Relaxed surfaces of Ca7Sn3O2 (Cmmm)

Miller indices refer to the conventional cell with roughly a = 4.9 Å, b = 24.7 Å, c = 4.8 Å. A slab's termination, or an adsorbate's site, needn't be the most stable one. Unless it was free, the lattice is the bulk crystal's, which may come from another functional.

A (010) slab with H added as an adsorbate (14 Ca, 1 H, 4 O and 6 Sn atoms), relaxed in r2SCAN with the first 14 atoms held:
25
Lattice="4.7539 4.8353 0 -4.7539 4.8353 0 0 0 24.7837" pbc="T T F"
Ca 0 0 6.225
Ca 0 4.835 6.225
Sn -2.377 2.418 6.518
Sn 2.377 2.418 6.518
O 0 0 8.742
Ca 0 2.418 8.731
Ca -2.377 4.835 8.72
O 0 4.835 8.742
Ca 2.377 4.835 8.72
Ca 0 7.253 8.731
Ca 0 0 11.142
Sn -2.377 2.418 11.142
Sn 2.377 2.418 11.142
Ca 0 4.835 11.142
O 0 0 13.55
Ca -0.007 2.418 13.542
O 0 4.835 13.55
Ca 0.006 7.253 13.544
Ca -2.377 4.826 13.552
Ca 2.377 4.844 13.552
Sn -2.377 2.418 15.744
Sn 2.377 2.418 15.743
Ca 0 0.001 16.009
Ca 0 4.834 16.009
H 2.363 2.418 17.496

A (010) slab with H added as an adsorbate (14 Ca, 1 H, 4 O and 6 Sn atoms), relaxed in r2SCAN with the first 14 atoms held:
25
Lattice="4.7539 4.8353 0 -4.7539 4.8353 0 0 0 24.7837" pbc="T T F"
Ca 0 0 6.225
Ca 0 4.835 6.225
Sn -2.377 2.418 6.518
Sn 2.377 2.418 6.518
O 0 0 8.742
Ca 0 2.418 8.731
Ca -2.377 4.835 8.72
O 0 4.835 8.742
Ca 2.377 4.835 8.72
Ca 0 7.253 8.731
Ca 0 0 11.142
Sn -2.377 2.418 11.142
Sn 2.377 2.418 11.142
Ca 0 4.835 11.142
Ca 0.031 7.253 13.54
O -0.003 0.016 13.571
Ca -0.024 2.418 13.556
O -0.003 4.819 13.571
Ca 2.374 4.811 13.565
Ca -2.38 4.86 13.565
Sn -2.298 7.253 15.757
H -0.676 2.418 15.871
Sn 2.218 7.253 15.921
Ca 0.014 0.052 16.081
Ca 0.014 4.783 16.081

A (010) slab (14 Ca, 4 O and 6 Sn atoms), relaxed in r2SCAN with the first 14 atoms held:
24
Lattice="4.7539 4.8353 0 -4.7539 4.8353 0 0 0 24.7837" pbc="T T F"
Ca 0 0 6.225
Ca 0 4.835 6.225
Sn -2.377 2.418 6.518
Sn 2.377 2.418 6.518
O 0 0 8.742
Ca 0 2.418 8.731
Ca -2.377 4.835 8.72
O 0 4.835 8.742
Ca 2.377 4.835 8.72
Ca 0 7.253 8.731
Ca 0 0 11.142
Sn -2.377 2.418 11.142
Sn 2.377 2.418 11.142
Ca 0 4.835 11.142
O 0 0 13.537
O 0 4.835 13.537
Ca -0.002 2.418 13.551
Ca -2.377 4.835 13.563
Ca 2.377 4.835 13.563
Ca 0.001 7.253 13.553
Sn -2.377 2.418 15.767
Sn 2.377 2.418 15.761
Ca 0 0.001 16.055
Ca 0 4.834 16.055
